Relaxed structures from a DFT study of one W atom on free-standing monolayer 1H-WSe2 with one Se vacancy in the upper face

They can include metastable forms and reference structures, such as a clean host or a free molecule. Learned potentials proposed many of the starting structures, and made any amorphous part.

A slab (Se53W28, net moment 4 μB), relaxed in r2SCAN+rVV10:
81
Lattice="14.8463 8.5715 0 -14.8463 8.5715 0 0 0 17" pbc="T T F"
W 11.541 6.663 5.964
Se 0.03 0.018 7.437
Se 1.677 2.842 7.649
Se -1.639 2.867 7.625
Se 9.829 5.675 7.619
Se -11.547 8.604 7.649
Se 11.579 8.686 7.557
Se -1.535 14.257 7.557
Se 1.664 14.291 7.625
Se -4.955 2.883 7.678
Se 4.959 2.864 7.698
Se -9.88 5.72 7.683
Se -6.592 5.726 7.706
Se -3.293 5.717 7.697
Se 0.013 5.727 7.683
Se 3.305 5.712 7.704
Se 6.584 5.718 7.697
Se -8.247 8.578 7.704
Se -4.945 8.569 7.712
Se -1.641 8.568 7.702
Se 1.662 8.572 7.706
Se 4.948 8.577 7.712
Se 8.238 8.588 7.669
Se -6.603 11.414 7.697
Se -3.291 11.412 7.669
Se 0.019 11.411 7.678
Se 3.304 11.434 7.696
Se 6.599 11.439 7.702
W -1.502 0.914 9.209
W 1.536 0.887 9.242
W 11.604 6.7 9.216
W 0.041 15.386 9.209
W -3.277 3.787 9.336
W 0.013 3.784 9.307
W -11.563 6.692 9.307
W 8.25 6.69 9.34
W 9.912 9.533 9.315
W -4.928 12.372 9.34
W -1.635 12.389 9.315
W 1.641 12.412 9.336
W -6.592 3.817 9.363
W 3.299 3.792 9.355
W 6.607 3.815 9.365
W -8.25 6.675 9.367
W -4.937 6.662 9.374
W -1.638 6.657 9.361
W 1.655 6.661 9.367
W 4.948 6.667 9.375
W -9.913 9.533 9.355
W -6.599 9.524 9.375
W -3.287 9.531 9.365
W 0.009 9.526 9.363
W 3.301 9.537 9.374
W 6.61 9.532 9.365
W 4.946 12.397 9.361
Se 9.979 5.762 10.934
Se 11.682 8.568 10.89
Se -1.586 14.405 10.89
Se -1.58 2.748 10.953
Se 1.599 2.753 10.964
Se 4.945 2.855 11.029
Se -9.932 5.743 11.01
Se -6.597 5.717 11.035
Se -3.276 5.68 11.023
Se 0.008 5.67 11.01
Se 3.294 5.692 11.034
Se 6.623 5.727 11.026
Se -11.664 8.58 10.964
Se -8.27 8.578 11.034
Se -4.936 8.576 11.036
Se -1.639 8.568 11.029
Se 1.653 8.572 11.035
Se 4.958 8.581 11.036
Se 8.292 8.581 11.012
Se -6.575 11.444 11.026
Se 6.6 11.44 11.029
Se 9.925 11.411 11.006
Se -3.269 11.462 11.012
Se -0.002 11.461 11.006
Se 3.281 11.466 11.023
Se 1.589 14.401 10.952

A slab (Se53W28, net moment 2 μB), relaxed in r2SCAN+rVV10:
81
Lattice="14.8463 8.5715 0 -14.8463 8.5715 0 0 0 17" pbc="T T F"
Se 14.323 8.412 6.311
Se -11.113 8.531 6.642
Se -1.798 14.159 6.838
Se -9.753 5.665 6.901
Se 11.33 8.538 6.869
Se 1.606 14.403 6.855
Se 4.972 2.943 7.032
Se 9.8 5.672 6.983
Se -8.129 8.594 7.033
Se 4.932 8.604 7.04
Se 8.187 8.587 7.022
Se -3.327 11.38 7.037
Se -0.011 11.435 6.988
Se 6.635 11.442 7.044
Se 3.301 11.47 6.992
Se -4.912 2.893 7.052
Se -1.578 2.892 7.062
Se -6.53 5.722 7.07
Se -3.258 5.689 7.114
Se 0.034 5.707 7.092
Se 3.28 5.708 7.098
Se 6.567 5.74 7.053
Se -4.915 8.55 7.087
Se -1.643 8.562 7.077
Se 1.65 8.576 7.07
Se -6.598 11.415 7.064
Se 1.653 2.54 7.537
W -13.362 8.502 7.649
W 13.134 9.331 8.448
W -0.298 15.31 8.421
W -11.397 6.681 8.468
W 11.495 6.645 8.57
W -9.808 9.614 8.634
W -1.669 12.402 8.65
W 1.624 12.471 8.6
W -6.567 3.817 8.726
W -3.241 3.752 8.737
W 6.611 3.835 8.726
W -8.234 6.669 8.682
W 4.939 6.72 8.727
W 8.228 6.686 8.691
W -6.559 9.518 8.748
W -3.289 9.522 8.744
W 6.584 9.548 8.709
W 9.863 9.533 8.665
W 0.001 9.57 8.707
W 3.3 9.587 8.696
W -4.95 12.383 8.698
W 4.957 12.433 8.662
W 3.414 3.849 8.813
W -4.91 6.662 8.766
W -1.611 6.673 8.765
W 1.649 6.686 8.77
W 0.032 3.919 8.861
W 0.612 1.196 9.563
Se -11.827 8.7 9.944
Se 1.549 14.52 10.073
Se 11.577 8.526 10.24
Se 9.905 5.739 10.325
Se -9.949 5.78 10.321
Se 0.025 11.533 10.314
Se 3.253 11.549 10.308
Se -1.674 14.378 10.282
Se -1.515 2.601 10.382
Se -6.605 5.722 10.39
Se -3.254 5.665 10.417
Se 3.347 5.792 10.438
Se 6.605 5.754 10.381
Se -8.275 8.574 10.362
Se -4.923 8.572 10.431
Se -1.623 8.616 10.405
Se 1.661 8.65 10.38
Se 4.934 8.64 10.383
Se 8.245 8.588 10.363
Se -9.822 11.413 10.417
Se -6.573 11.45 10.39
Se 9.927 11.398 10.384
Se -3.278 11.468 10.365
Se 6.58 11.468 10.361
Se 0.002 5.811 10.494
Se 1.741 3.141 10.689
